Relaxed structures from a DFT study of Zr on Al's site at the prismatic stacking fault on (11-20) in AlN (P63mc)

They can include metastable forms and reference structures, such as a clean host or a free molecule. Learned potentials proposed many of the starting structures, and made any amorphous part.

A guest at one site (Al119N120Zr, charge +1), relaxed in r2SCAN:
240
Lattice="9.9579 0 0 0 10.7633 0 -2.4895 0 23.4933" pbc="T T T"
Zr 0.077 0.896 0.718
N 2.997 0.897 0.718
Al 4.954 0.897 0.718
N 7.964 0.897 0.718
N 0.588 4.465 0.718
Al 2.495 4.487 0.718
N 5.575 4.484 0.718
Al 7.471 4.486 0.718
Al 0.005 6.27 0.718
N 3.08 6.28 0.718
Al 4.982 6.28 0.718
N 8.065 6.276 0.718
N 0.642 9.701 0.718
Al 2.549 9.804 0.718
Al 7.421 9.83 0.718
N 5.53 9.86 0.718
Al 2.549 1.823 2.329
N 5.531 1.794 2.277
Al 7.421 1.81 2.307
Al -0.002 3.646 2.317
N 3.089 3.61 2.279
Al 4.983 3.607 2.28
N 8.058 3.586 2.277
N 0.596 7.138 2.288
Al 2.497 7.16 2.285
N 5.574 7.169 2.274
Al 7.47 7.164 2.278
Al -0.002 8.905 2.312
N 3.089 8.956 2.291
Al 4.982 8.957 2.292
N 8.058 8.968 2.27
N 0.643 1.87 2.415
N 8.059 0.902 3.828
Al 2.499 4.495 3.849
N 5.576 4.484 3.832
Al 7.471 4.49 3.845
N 3.09 6.281 3.837
Al 4.988 6.279 3.839
N 8.063 6.281 3.832
N 0.589 9.867 3.823
Al 2.497 9.863 3.842
N 5.577 9.863 3.83
Al 7.472 9.864 3.838
Al -0.002 0.897 3.909
N 3.091 0.891 3.851
Al 4.984 0.889 3.853
N 0.598 4.5 3.859
Al 0.003 6.279 3.859
N 0.599 1.795 5.424
Al 2.5 1.798 5.41
N 5.578 1.792 5.389
Al 7.473 1.8 5.402
Al 0.009 3.589 5.409
N 3.087 3.59 5.388
Al 4.987 3.586 5.393
N 8.067 3.591 5.387
N 0.599 7.181 5.393
Al 2.5 7.18 5.395
N 5.577 7.175 5.386
Al 7.475 7.18 5.393
Al 0.008 8.968 5.401
N 3.086 8.974 5.388
Al 4.987 8.966 5.394
N 8.068 8.975 5.384
N 3.092 0.904 6.947
Al 4.989 0.887 6.947
N 8.067 0.905 6.941
N 0.601 4.482 6.947
Al 2.499 4.497 6.946
N 5.579 4.478 6.937
Al 7.476 4.498 6.944
Al 0.009 6.272 6.947
N 3.09 6.287 6.939
Al 4.988 6.27 6.942
N 8.069 6.288 6.937
N 0.6 9.862 6.941
Al 2.499 9.878 6.946
N 5.579 9.859 6.937
Al 7.476 9.877 6.943
Al 0.006 0.887 6.967
N 0.611 1.789 8.5
Al 2.502 1.818 8.505
N 5.589 1.787 8.488
Al 7.479 1.818 8.501
Al 0.012 3.569 8.504
N 3.1 3.598 8.489
Al 4.991 3.567 8.499
N 8.078 3.598 8.487
N 0.611 7.17 8.489
Al 2.502 7.199 8.499
N 5.589 7.168 8.486
Al 7.48 7.199 8.498
Al 0.012 8.948 8.501
Al 4.991 8.948 8.498
N 3.1 8.979 8.488
N 8.078 8.979 8.485
Al 0.02 0.895 10.022
Al 4.999 0.895 10.016
N 3.105 0.96 10.016
N 8.083 0.96 10.013
N 0.615 4.426 10.015
N 5.594 4.424 10.012
Al 2.51 4.49 10.016
Al 7.488 4.49 10.015
Al 0.021 6.278 10.017
N 3.104 6.343 10.013
Al 4.999 6.277 10.015
N 8.083 6.343 10.012
N 0.614 9.805 10.014
N 5.594 9.805 10.012
Al 2.51 9.87 10.016
Al 7.489 9.87 10.014
Al 2.511 0.894 11.818
Al 7.488 0.894 11.815
N 0.616 0.958 11.817
N 5.594 0.959 11.814
N 3.105 4.424 11.815
N 8.083 4.425 11.813
Al 0.021 4.49 11.817
Al 5 4.49 11.816
N 0.615 6.344 11.815
Al 2.511 6.278 11.817
N 5.594 6.343 11.814
Al 7.489 6.278 11.815
N 3.105 9.804 11.815
N 8.083 9.804 11.813
Al 0.021 9.868 11.817
Al 5 9.869 11.816
Al 0.014 1.818 13.331
N 3.102 1.787 13.34
Al 4.992 1.817 13.331
N 8.081 1.788 13.335
N 0.612 3.597 13.339
Al 2.503 3.567 13.332
N 5.591 3.597 13.339
Al 7.482 3.567 13.329
Al 0.014 7.199 13.333
N 3.102 7.168 13.341
Al 4.993 7.199 13.332
N 8.08 7.169 13.339
Al 2.503 8.948 13.333
Al 7.482 8.948 13.331
N 0.612 8.978 13.341
N 5.591 8.978 13.34
N 0.604 0.905 14.885
Al 2.501 0.887 14.886
N 5.582 0.905 14.886
Al 7.479 0.888 14.879
Al 0.012 4.497 14.886
N 3.093 4.479 14.888
Al 4.99 4.496 14.886
N 8.072 4.48 14.883
N 0.604 6.287 14.888
Al 2.501 6.269 14.888
N 5.582 6.287 14.888
Al 7.48 6.27 14.885
Al 0.012 9.878 14.886
N 3.093 9.86 14.889
Al 4.99 9.877 14.887
N 8.072 9.861 14.886
Al 0.013 1.799 16.428
N 3.092 1.793 16.437
Al 4.99 1.799 16.431
N 8.071 1.795 16.425
N 0.602 3.591 16.437
Al 2.502 3.586 16.434
N 5.581 3.591 16.438
Al 7.481 3.588 16.428
Al 0.013 7.179 16.434
N 3.092 7.174 16.44
Al 4.991 7.179 16.434
N 8.071 7.176 16.436
N 0.602 8.972 16.438
Al 2.501 8.967 16.435
N 5.581 8.972 16.439
Al 7.48 8.967 16.431
N 0.603 0.897 17.984
Al 2.501 0.895 17.981
N 5.578 0.897 17.989
Al 7.476 0.895 17.96
N -1.888 4.489 17.983
Al 0.011 4.488 17.982
N 3.09 4.485 17.993
Al 4.988 4.488 17.983
N 0.601 6.28 17.992
Al 2.5 6.278 17.986
N 5.579 6.281 17.993
Al 7.479 6.281 17.98
N -1.889 9.869 17.989
Al 0.011 9.869 17.982
N 3.089 9.866 17.993
Al 4.988 9.868 17.984
N -1.89 1.797 19.507
Al 0.01 1.796 19.52
N 3.088 1.794 19.542
Al 4.984 1.798 19.528
N 0.598 3.587 19.543
Al 2.497 3.588 19.536
N 5.578 3.588 19.543
Al 7.477 3.591 19.52
N -1.89 7.183 19.538
Al 0.01 7.178 19.535
N 3.088 7.177 19.545
Al 4.985 7.178 19.537
N 0.596 8.972 19.543
Al 2.497 8.968 19.536
N 5.578 8.972 19.547
Al 7.476 8.97 19.528
Al 7.467 0.898 21.021
N 0.601 0.89 21.079
Al 2.494 0.889 21.077
N 5.57 0.901 21.102
N -1.891 4.501 21.071
Al 0.009 4.494 21.081
N 3.087 4.485 21.097
Al 4.982 4.489 21.084
N 0.601 6.28 21.093
Al 2.498 6.279 21.09
N 5.573 6.28 21.097
Al 7.471 6.279 21.071
N -1.9 9.868 21.106
Al 0.007 9.862 21.088
N 3.087 9.864 21.1
Al 4.983 9.863 21.091
N -1.846 1.87 22.515
Al 0.059 1.822 22.6
Al 4.932 1.81 22.622
Al 2.493 3.607 22.65
Al 7.466 3.646 22.612
N -1.894 7.138 22.642
Al 0.008 7.16 22.644
Al 7.466 8.905 22.618
N 0.6 8.956 22.639
Al 2.493 8.957 22.638
N 3.041 1.794 22.653
N 0.6 3.609 22.651
N 5.569 3.585 22.652
N 3.085 7.169 22.656
Al 4.981 7.163 22.651
N 5.569 8.968 22.66

A guest at one site (Al119N120Zr, charge +1), relaxed in r2SCAN:
240
Lattice="9.9579 0 0 0 10.7633 0 -2.4895 0 23.4933" pbc="T T T"
Al 0.004 0.884 0.739
N 3.08 0.895 0.716
N 8.069 0.883 0.738
N 0.552 4.485 0.724
Al 0.004 6.298 0.727
N 3.08 6.276 0.724
N 8.069 6.3 0.726
N 5.575 9.829 0.735
N 0.596 9.86 0.721
Al 2.492 9.854 0.725
Al 7.477 9.851 0.732
Al 4.977 0.833 0.759
Al 2.443 4.501 0.754
Al 7.528 4.513 0.776
Al 4.977 6.337 0.765
N 5.623 4.561 0.862
N 0.598 1.791 2.277
Al 2.494 1.791 2.285
N 5.569 1.796 2.27
Al 7.476 1.789 2.289
Al 0.005 3.58 2.3
N 3.081 3.592 2.275
N 8.07 3.581 2.298
N 0.598 7.175 2.28
Al 2.493 7.18 2.292
N 5.578 7.192 2.306
Al 7.478 7.185 2.296
Al 0.009 8.97 2.286
N 3.084 8.971 2.279
Al 4.982 8.97 2.305
N 8.07 8.971 2.284
Al 4.978 3.588 2.356
Al 0.008 0.895 3.841
N 3.089 0.901 3.829
Al 4.987 0.897 3.849
N 8.065 0.9 3.834
N 0.599 4.484 3.834
Al 2.495 4.49 3.849
Al 0.008 6.279 3.84
N 3.089 6.28 3.832
N 8.067 6.279 3.834
N 0.599 9.867 3.831
Al 2.496 9.87 3.84
N 5.579 9.873 3.838
Al 7.479 9.869 3.842
N 5.579 4.487 3.87
Al 7.479 4.487 3.857
Al 4.988 6.281 3.856
N 0.6 1.792 5.385
Al 2.499 1.797 5.392
N 5.58 1.794 5.389
Al 7.48 1.798 5.395
Al 0.012 3.585 5.396
N 3.089 3.59 5.389
Al 4.987 3.585 5.416
N 8.072 3.59 5.394
N 0.601 7.174 5.385
Al 2.5 7.181 5.393
N 5.581 7.178 5.395
Al 7.48 7.181 5.395
Al 0.011 8.968 5.391
N 3.09 8.974 5.384
Al 4.99 8.97 5.397
N 8.07 8.973 5.387
Al 0.011 0.887 6.94
N 3.092 0.905 6.936
Al 4.99 0.887 6.943
N 8.071 0.905 6.939
N 0.603 4.479 6.939
Al 2.499 4.497 6.943
Al 7.48 4.497 6.947
Al 0.011 6.27 6.94
N 3.092 6.287 6.937
Al 4.99 6.271 6.946
N 8.071 6.287 6.939
N 0.602 9.86 6.936
Al 2.5 9.878 6.939
N 5.582 9.861 6.94
Al 7.48 9.878 6.941
N 5.582 4.481 6.95
N 0.612 1.787 8.485
Al 2.503 1.817 8.495
N 5.591 1.787 8.487
Al 7.482 1.817 8.497
Al 0.014 3.566 8.496
N 3.101 3.597 8.486
Al 4.992 3.566 8.502
N 8.081 3.596 8.489
N 0.612 7.169 8.485
Al 2.503 7.2 8.495
N 5.591 7.17 8.489
Al 7.482 7.2 8.497
Al 0.014 8.949 8.495
Al 4.992 8.949 8.497
N 3.101 8.979 8.484
N 8.08 8.979 8.486
Al 0.021 0.895 10.011
Al 5 0.894 10.012
N 3.105 0.96 10.01
N 8.084 0.96 10.012
N 0.615 4.424 10.011
N 5.595 4.424 10.014
Al 2.51 4.49 10.01
Al 7.49 4.489 10.013
Al 0.021 6.278 10.011
N 3.105 6.343 10.009
Al 5.001 6.278 10.013
N 8.084 6.343 10.012
N 0.615 9.805 10.011
N 5.595 9.805 10.012
Al 2.511 9.87 10.01
Al 7.49 9.87 10.012
Al 2.511 0.895 11.811
Al 7.49 0.895 11.813
N 0.616 0.96 11.813
N 5.595 0.96 11.813
N 3.105 4.424 11.809
N 8.085 4.424 11.813
Al 0.021 4.49 11.811
Al 5 4.489 11.812
N 0.616 6.343 11.812
Al 2.511 6.278 11.81
N 5.595 6.343 11.813
Al 7.49 6.277 11.813
N 3.105 9.805 11.811
N 8.084 9.805 11.813
Al 0.021 9.87 11.812
Al 5 9.87 11.813
Al 0.013 1.817 13.328
N 3.101 1.787 13.336
Al 4.993 1.817 13.327
N 8.08 1.787 13.339
N 0.611 3.597 13.336
Al 2.502 3.566 13.321
N 5.592 3.596 13.336
Al 7.482 3.566 13.327
Al 0.013 7.2 13.328
N 3.101 7.17 13.334
Al 4.993 7.2 13.328
N 8.08 7.169 13.339
Al 2.503 8.949 13.326
Al 7.482 8.949 13.329
N 0.612 8.979 13.338
N 5.591 8.979 13.338
N 0.602 0.905 14.887
Al 2.5 0.887 14.88
N 5.581 0.905 14.885
Al 7.479 0.887 14.884
Al 0.009 4.497 14.88
N 3.093 4.481 14.873
Al 4.991 4.497 14.878
N 8.071 4.479 14.885
N 0.602 6.287 14.886
Al 2.5 6.271 14.877
N 5.582 6.287 14.885
Al 7.479 6.27 14.884
Al 0.01 9.878 14.884
N 3.092 9.861 14.883
Al 4.99 9.878 14.883
N 8.071 9.86 14.887
Al 0.009 1.797 16.431
N 3.09 1.794 16.434
Al 4.991 1.798 16.429
N 8.069 1.792 16.439
N 0.599 3.59 16.434
Al 2.498 3.585 16.407
N 5.582 3.59 16.429
Al 7.48 3.585 16.428
Al 0.01 7.181 16.43
N 3.091 7.178 16.429
Al 4.991 7.181 16.429
N 8.069 7.174 16.439
N 0.601 8.974 16.439
Al 2.501 8.97 16.427
N 5.58 8.973 16.437
Al 7.479 8.968 16.433
N 0.6 0.901 17.994
Al 2.497 0.897 17.975
N 5.576 0.9 17.99
Al 7.476 0.895 17.983
N -1.89 4.484 17.99
Al 0.005 4.49 17.975
N 3.089 4.487 17.954
Al 4.989 4.487 17.967
N 0.599 6.28 17.991
Al 2.498 6.281 17.967
N 5.577 6.279 17.99
Al 7.477 6.279 17.983
N -1.891 9.867 17.993
Al 0.007 9.869 17.983
N 3.089 9.873 17.985
Al 4.99 9.869 17.981
N -1.891 1.791 19.546
Al 0.004 1.791 19.538
Al 4.987 1.789 19.535
N 0.591 3.592 19.548
Al 2.488 3.588 19.468
N 5.581 3.581 19.526
Al 7.473 3.58 19.524
N -1.892 7.175 19.544
Al 0.003 7.18 19.531
N 3.088 7.192 19.517
Al 4.989 7.185 19.528
N 0.595 8.971 19.544
Al 2.493 8.97 19.518
N 5.58 8.971 19.54
Al 7.478 8.97 19.537
N 3.079 1.796 19.553
Al 5.039 4.513 21.047
N 3.133 4.561 20.962
Al 2.488 0.833 21.064
N 0.59 0.895 21.107
N 5.579 0.883 21.086
Al 7.472 0.884 21.084
N -1.937 4.485 21.1
Al -0.047 4.501 21.069
N 0.59 6.276 21.099
Al 2.488 6.337 21.059
N 5.579 6.3 21.098
Al 7.473 6.298 21.097
N 3.086 9.829 21.089
N -1.893 9.86 21.103
Al 0.002 9.854 21.098
Al 4.987 9.851 21.091
N 3.132 1.629 22.658
Al 5.039 1.732 22.658
N -1.938 1.788 22.658
Al -0.047 1.757 22.658
N 0.496 3.588 22.658
Zr 2.567 3.587 22.658
N 5.487 3.588 22.658
Al 7.444 3.587 22.658
N -1.893 7.175 22.658
Al 0.003 7.177 22.658
N 3.078 7.156 22.658
Al 4.985 7.178 22.658
N 0.597 8.967 22.658
Al 2.495 8.961 22.658
N 5.57 8.971 22.658
Al 7.472 8.971 22.658
